Computed properties of CaAsO3 (R-3)

CaAsO3 was modelled from SrBiO3 (R-3; itself a constructed crystal) by replacing Sr by Ca, then replacing Bi by As.

Method
We optimised the atoms and lattice with plane-wave r2SCAN in VASP, keeping the symmetry. We then ran the hybrid HSE06 (VASP) on the result. For comparison we relaxed it with PBEsol (VASP).

Computing times, on virtual CPUs of a shared Intel Xeon server
Method | k-points | One run
r2SCAN (VASP) | 5×5×5 | 2.2 min on 1 CPU
PBEsol (VASP) | 5×5×5 | 54 s on 1 CPU
r2SCAN+D3(BJ) (VASP) | 5×5×5 | 3.1 min on 1 CPU
HLE17 (VASP) | 5×5×5 | 19 min on 1 CPU
Hartree-Fock (VASP) | 3×3×3 | 2.4 min on 8 CPUs
HSE06 (VASP) | 3×3×3 | 2.5 min on 8 CPUs
HSE06+BSE (VASP) | 6×6×6 | 17 min on 16 CPUs
One run is the wall time to compute the 10-atom cell from scratch, at fixed geometry with those k-points, plus any analysis of its bands, orbitals and charges, which differs between methods. Semilocal runs correct the energies, forces and stresses of HSE06 (VASP) for a coarse k-mesh, and a single run's time leaves them out. The time of a method with +BSE in its name includes its semilocal bands and screening, but not the run whose gap it borrows.

A machine-learned potential finds that this structure, once disturbed, distorts and gains at least 94 meV per atom. Optical values are for the mean permittivity over polarisations, from direct transitions, broadened by 0.1 eV or more, and lack excitons, local fields and phonons. They have a k-mesh of their own (8×8×8), which can leave them a few per cent off. For HSE06 they come from the transitions of r2SCAN, all moved by the difference between the direct gaps, which can jump by a few tenths of an eV where that gap changes its k-point or its bands. The onset of absorption is not the band gap. In tests on known crystals, it was typically 23% too low in PBEsol and 8% too low in r2SCAN, but 9% too high with the hybrid HSE06. The HSE06 k-mesh is coarse, which can put its gap about 0.05 eV off.

Properties
Property | r2SCAN | HSE06 | PBEsol
Band gap (eV) | 1.57 | 2.23 | 1.24
Formation energy (eV/atom) | −2.075 | n/a | −2.019
Volume per atom (Å³) | 11.52 | n/a | 11.51
Onset of strong absorption (10 per μm), in eV | 2.42 | 3.17 | 2.00

In r2SCAN the gap is indirect; the valence edge is mainly O p and As s; the conduction edge is mainly As p, O p and As s. Hartree-Fock typically makes a semiconductor's gap 5.9 eV too wide. Hartree-Fock in the program VASP disagrees on the band gap, giving 8.84 eV. Excitons were added by the Bethe-Salpeter equation (HSE06+BSE, in VASP), on r2SCAN bands moved rigidly to the gap of HSE06. The equation's k-mesh and limited bands can put its refractive index 5% off, or 10% near the absorption edge. HSE06's gap is often 1 to 3 eV too narrow in a wide-gap crystal, and about 1 eV in a thin film, which puts the excitons too low by as much, and an index up to 15% too high. In HSE06+BSE, the mean refractive index at 589 nm is 2.72.

Stability
At 0 K, PBEsol finds no imaginary vibration at the zone centre, though the machine-learned potential SevenNet-l3i5+D3(BJ) finds it unstable against strain.

Structure
The crystal is trigonal (R-3). Its primitive cell in fractional coordinates:
a, b, c = 5.408, 5.408, 5.408 Å; α, β, γ = 61.36°, 61.36°, 61.36°
O 0.7759 0.156 0.3111
O 0.2241 0.844 0.6889
O 0.3111 0.7759 0.156
O 0.6889 0.2241 0.844
O 0.156 0.3111 0.7759
O 0.844 0.6889 0.2241
Ca 0.2445 0.2445 0.2445
Ca 0.7555 0.7555 0.7555
As 0 0 0
As 0.5 0.5 0.5